Relaxed surfaces of Mg3V2O8 (Cmce)

Miller indices refer to the conventional cell with roughly a = 6.0 Å, b = 11.5 Å, c = 8.3 Å. A slab's termination, or an adsorbate's site, needn't be the most stable one. Unless it was free, the lattice is the bulk crystal's, which may come from another functional.

A (010) slab with H added as an adsorbate (1 H, 12 Mg, 32 O and 8 V atoms, net moment 1 μB), relaxed in r2SCAN with the first 15 atoms held:
53
Lattice="6.0318 0 0 0 8.2921 0 0 0 26.0515" pbc="T T F"
O 3.01 1.758 5.937
O 6.025 2.412 6.122
Mg 3.014 3.38 6.964
V 3.007 0.692 7.212
O 1.439 4.471 7.176
O 4.587 4.474 7.177
O 1.645 7.998 7.175
O 4.377 8.009 7.183
V 6.028 3.436 7.321
Mg 1.492 6.266 7.905
Mg 4.527 6.272 7.904
O 3.008 1.947 8.607
O 6.026 2.513 8.814
O 3.01 6.117 9.09
O 6.025 6.32 9.122
Mg 1.519 2.096 10.014
Mg 4.501 2.094 10.013
O 1.374 0.006 10.414
O 4.649 0.004 10.418
O 1.639 4.194 10.453
O 4.375 4.194 10.453
V 3.008 5.183 10.523
V 6.028 7.315 10.517
O 3.01 2.072 11.625
O 6.021 2.128 11.643
Mg 3.004 0.028 11.795
Mg 6.028 4.168 11.757
O 6.027 6.218 11.931
O 3.007 6.279 11.911
V 6.014 1.043 13.038
V 3.021 3.166 13.04
O 4.65 0.047 13.103
O 1.351 0.053 13.106
O 1.636 4.142 13.138
O 4.397 4.154 13.132
Mg 1.487 6.234 13.518
Mg 4.525 6.242 13.509
O 3.035 2.183 14.445
O 6.01 1.971 14.481
O 3.004 6.607 14.729
O 6.018 6.061 14.929
Mg 1.524 2.082 15.633
Mg 4.508 2.103 15.702
V 3.06 7.51 16.241
O 1.618 0.29 16.341
V 5.995 4.821 16.32
O 4.489 0.308 16.428
O 1.307 3.807 16.401
O 4.585 3.886 16.398
Mg 0.04 7.522 16.528
H 3.328 5.488 17.458
O 6.001 5.897 17.582
O 3.023 6.399 17.612

A (010) slab with H added as an adsorbate (1 H, 12 Mg, 32 O and 8 V atoms, net moment 1 μB), relaxed in r2SCAN with the first 15 atoms held:
53
Lattice="6.0318 0 0 0 8.2921 0 0 0 26.0515" pbc="T T F"
O 3.01 1.758 5.937
O 6.025 2.412 6.122
Mg 3.014 3.38 6.964
V 3.007 0.692 7.212
O 1.439 4.471 7.176
O 4.587 4.474 7.177
O 1.645 7.998 7.175
O 4.377 8.009 7.183
V 6.028 3.436 7.321
Mg 1.492 6.266 7.905
Mg 4.527 6.272 7.904
O 3.008 1.947 8.607
O 6.026 2.513 8.814
O 3.01 6.117 9.09
O 6.025 6.32 9.122
Mg 1.518 2.096 10.013
Mg 4.501 2.095 10.011
O 1.374 0.001 10.417
O 4.649 0.002 10.419
O 1.641 4.199 10.459
O 4.371 4.197 10.465
V 3.007 5.19 10.529
V 6.027 7.311 10.518
O 3.011 2.07 11.611
O 6.026 2.13 11.637
Mg 3.008 0.022 11.793
Mg 6.027 4.171 11.763
O 6.025 6.219 11.927
O 3.009 6.274 11.927
V 6.022 1.036 13.024
V 3.019 3.169 13.022
O 1.359 0.049 13.102
O 4.653 0.049 13.101
O 1.637 4.144 13.142
O 4.399 4.148 13.151
Mg 1.476 6.237 13.556
Mg 4.537 6.239 13.554
O 3.022 2.16 14.406
O 6.024 1.961 14.471
O 3.007 6.639 14.77
O 6.016 6.135 14.944
Mg 1.531 2.104 15.62
Mg 4.498 2.107 15.644
V 0.033 4.718 16.326
V 3.024 7.564 16.256
O 1.605 0.328 16.375
O 4.452 0.312 16.363
O 1.467 3.841 16.359
Mg 0.015 7.53 16.383
O 4.677 3.781 16.491
O 3.031 6.556 17.485
O 0.13 6.094 17.648
H 0.796 5.945 18.324

A (010) slab with H added as an adsorbate (1 H, 12 Mg, 32 O and 8 V atoms, net moment 1 μB), relaxed in r2SCAN with the first 15 atoms held:
53
Lattice="6.0318 0 0 0 8.2921 0 0 0 26.0515" pbc="T T F"
O 3.01 1.758 5.937
O 6.025 2.412 6.122
Mg 3.014 3.38 6.964
V 3.007 0.692 7.212
O 1.439 4.471 7.176
O 4.587 4.474 7.177
O 1.645 7.998 7.175
O 4.377 8.009 7.183
V 6.028 3.436 7.321
Mg 1.492 6.266 7.905
Mg 4.527 6.272 7.904
O 3.008 1.947 8.607
O 6.026 2.513 8.814
O 3.01 6.117 9.09
O 6.025 6.32 9.122
Mg 1.519 2.094 10.012
Mg 4.5 2.093 10.012
O 1.38 0.003 10.408
O 4.651 0.005 10.423
O 4.378 4.2 10.446
O 1.647 4.199 10.463
V 3.013 5.19 10.528
V 6.031 7.318 10.513
O 3.007 2.065 11.598
O 0.003 2.123 11.653
Mg 3.002 0.031 11.793
Mg 6.03 4.167 11.768
O 6.021 6.222 11.917
O 3.01 6.284 11.93
V 3.009 3.156 13.016
O 1.354 0.033 13.103
O 4.649 0.066 13.126
V 0 1.043 13.054
O 4.379 4.141 13.101
O 1.635 4.146 13.15
Mg 4.505 6.255 13.48
Mg 1.464 6.232 13.555
O 3.01 2.162 14.403
O 0.014 1.989 14.482
O 5.956 5.94 14.839
O 3.006 6.663 14.792
Mg 4.506 1.981 15.65
Mg 1.534 2.316 15.674
O 4.294 3.818 16.175
O 1.74 0.506 16.348
V 5.62 4.86 16.26
V 3.111 7.585 16.26
O 4.587 0.267 16.571
O 0.955 3.906 16.594
Mg 0.29 7.576 16.958
O 5.281 5.985 17.461
O 2.059 6.674 17.518
H 2.258 5.743 17.674

A (010) slab (12 Mg, 32 O and 8 V atoms), relaxed in r2SCAN with the first 15 atoms held:
52
Lattice="6.0318 0 0 0 8.2921 0 0 0 26.0515" pbc="T T F"
O 3.01 1.758 5.937
O 6.025 2.412 6.122
Mg 3.014 3.38 6.964
V 3.007 0.692 7.212
O 1.439 4.471 7.176
O 4.587 4.474 7.177
O 1.645 7.998 7.175
O 4.377 8.009 7.183
V 6.028 3.436 7.321
Mg 1.492 6.266 7.905
Mg 4.527 6.272 7.904
O 3.008 1.947 8.607
O 6.026 2.513 8.814
O 3.01 6.117 9.09
O 6.025 6.32 9.122
Mg 1.517 2.097 10.012
Mg 4.502 2.096 10.011
O 1.374 0.001 10.414
O 4.65 0.002 10.417
O 1.639 4.197 10.453
O 4.373 4.195 10.457
V 3.007 5.186 10.526
V 6.027 7.312 10.518
O 3.005 2.072 11.622
O 6.021 2.129 11.634
Mg 3.004 0.024 11.795
Mg 6.023 4.17 11.757
O 6.024 6.219 11.931
O 3.011 6.276 11.918
V 6.017 1.04 13.026
V 3.007 3.167 13.034
O 1.352 0.05 13.097
O 4.649 0.05 13.099
O 1.629 4.149 13.135
O 4.385 4.147 13.138
Mg 1.475 6.24 13.542
Mg 4.521 6.243 13.537
O 3.006 2.174 14.43
O 6.017 1.974 14.46
O 2.998 6.652 14.739
O 6.011 6.092 14.944
Mg 1.505 2.124 15.643
Mg 4.503 2.118 15.65
V 3 7.58 16.23
V 6.011 4.835 16.34
O 1.559 0.324 16.368
O 4.443 0.321 16.374
O 1.348 3.858 16.371
O 4.647 3.852 16.38
Mg 6.017 7.521 16.582
O 2.994 6.56 17.433
O 6.017 5.901 17.613
